Relaxed surfaces of Ti2Pd2Pt (Cmcm)

Miller indices refer to the conventional cell with roughly a = 14.3 Å, b = 4.7 Å, c = 4.6 Å. A slab's termination, or an adsorbate's site, needn't be the most stable one. Unless it was free, the lattice is the bulk crystal's, which may come from another functional.

A (001) slab (8 Pd, 4 Pt and 8 Ti atoms), relaxed in RPBE:
20
Lattice="4.7904 0 0 2.3952 7.2095 0 0 0 21.668" pbc="T T F"
Ti 3.476 1.543 7.397
Pd 1.086 2.816 7.365
Pd 3.482 4.393 7.365
Ti 5.871 5.666 7.397
Pt 1.025 0 7.543
Pt 3.287 0 9.587
Ti 1.035 1.561 9.661
Pd 3.387 2.812 9.671
Pd 5.782 4.398 9.671
Ti 3.431 5.649 9.661
Ti 3.755 1.561 12.007
Pd 1.404 2.812 11.997
Pd 3.799 4.398 11.997
Ti 6.15 5.649 12.007
Pt 1.503 0 12.081
Pt 3.765 0 14.125
Ti 1.315 1.543 14.271
Pd 3.704 2.816 14.303
Pd 6.099 4.393 14.303
Ti 3.71 5.666 14.271

A (001) slab with OH added as an adsorbate (1 H, 1 O, 16 Pd, 8 Pt and 16 Ti atoms), relaxed in RPBE with the first 20 atoms held:
42
Lattice="2.3952 7.2095 0 -9.5808 0 0 0 0 21.668" pbc="T T F"
Ti -6.105 1.543 6.147
Ti -1.315 1.543 6.147
Pd -8.494 2.816 6.115
Pd -3.704 2.816 6.115
Pd -6.099 4.393 6.115
Pd -1.309 4.393 6.115
Ti -3.71 5.666 6.147
Ti 1.08 5.666 6.147
Pt -8.556 0 6.293
Pt -3.765 0 6.293
Pt -6.293 0 8.337
Pt -1.503 0 8.337
Ti -8.545 1.561 8.411
Ti -3.755 1.561 8.411
Pd -6.194 2.812 8.421
Pd -1.404 2.812 8.421
Pd -3.799 4.398 8.421
Pd 0.992 4.398 8.421
Ti -6.15 5.649 8.411
Ti -1.36 5.649 8.411
Pt -8.106 0.002 10.691
Ti -5.83 1.561 10.734
Pd -8.21 2.815 10.73
Pd -5.818 4.404 10.723
Ti -3.432 5.637 10.748
Ti -1.104 1.578 10.773
Pd -3.437 2.8 10.784
Pd -1.038 4.4 10.791
Ti 1.292 5.641 10.758
Pt -0.924 7.207 11.009
Pt -5.989 0.006 12.795
Pt 1.591 7.202 12.824
Ti -8.263 1.565 12.972
Pd -5.859 2.832 13.026
Pd 1.256 4.389 13.049
Ti -5.863 5.65 12.97
Pd -1.133 2.787 13.094
Pd -3.462 4.407 13.073
Ti -3.532 1.485 13.226
Ti -1.14 5.716 13.229
O -0.953 7.206 14.62
H -0.03 7.207 14.954

A (001) slab with OH added as an adsorbate (1 H, 1 O, 16 Pd, 8 Pt and 16 Ti atoms), relaxed in RPBE with the first 20 atoms held:
42
Lattice="2.3952 7.2095 0 -9.5808 0 0 0 0 21.668" pbc="T T F"
Ti -6.105 1.543 6.147
Ti -1.315 1.543 6.147
Pd -8.494 2.816 6.115
Pd -3.704 2.816 6.115
Pd -6.099 4.393 6.115
Pd -1.309 4.393 6.115
Ti -3.71 5.666 6.147
Ti 1.08 5.666 6.147
Pt -8.556 0 6.293
Pt -3.765 0 6.293
Pt -6.293 0 8.337
Pt -1.503 0 8.337
Ti -8.545 1.561 8.411
Ti -3.755 1.561 8.411
Pd -6.194 2.812 8.421
Pd -1.404 2.812 8.421
Pd -3.799 4.398 8.421
Pd 0.992 4.398 8.421
Ti -6.15 5.649 8.411
Ti -1.36 5.649 8.411
Ti -1.038 1.566 10.744
Pd -8.189 2.817 10.749
Pd -3.402 2.809 10.737
Pd -1 4.405 10.729
Pt -8.124 0.017 10.837
Pt -3.287 0 10.767
Ti -5.844 1.561 10.759
Pd -5.798 4.399 10.769
Ti -3.482 5.649 10.763
Ti 1.396 5.651 10.76
Pt -1.064 0.014 12.844
Pt -5.81 0.003 12.861
Ti -8.271 1.524 13.016
Ti -3.464 1.529 12.992
Pd -1.077 2.823 13.034
Pd -3.472 4.389 13.023
Pd 1.312 4.401 13.026
Ti -1.075 5.682 12.974
Pd -5.879 2.797 13.057
Ti -5.857 5.673 13.379
O -5.922 5.835 15.194
H -6.659 5.949 15.811
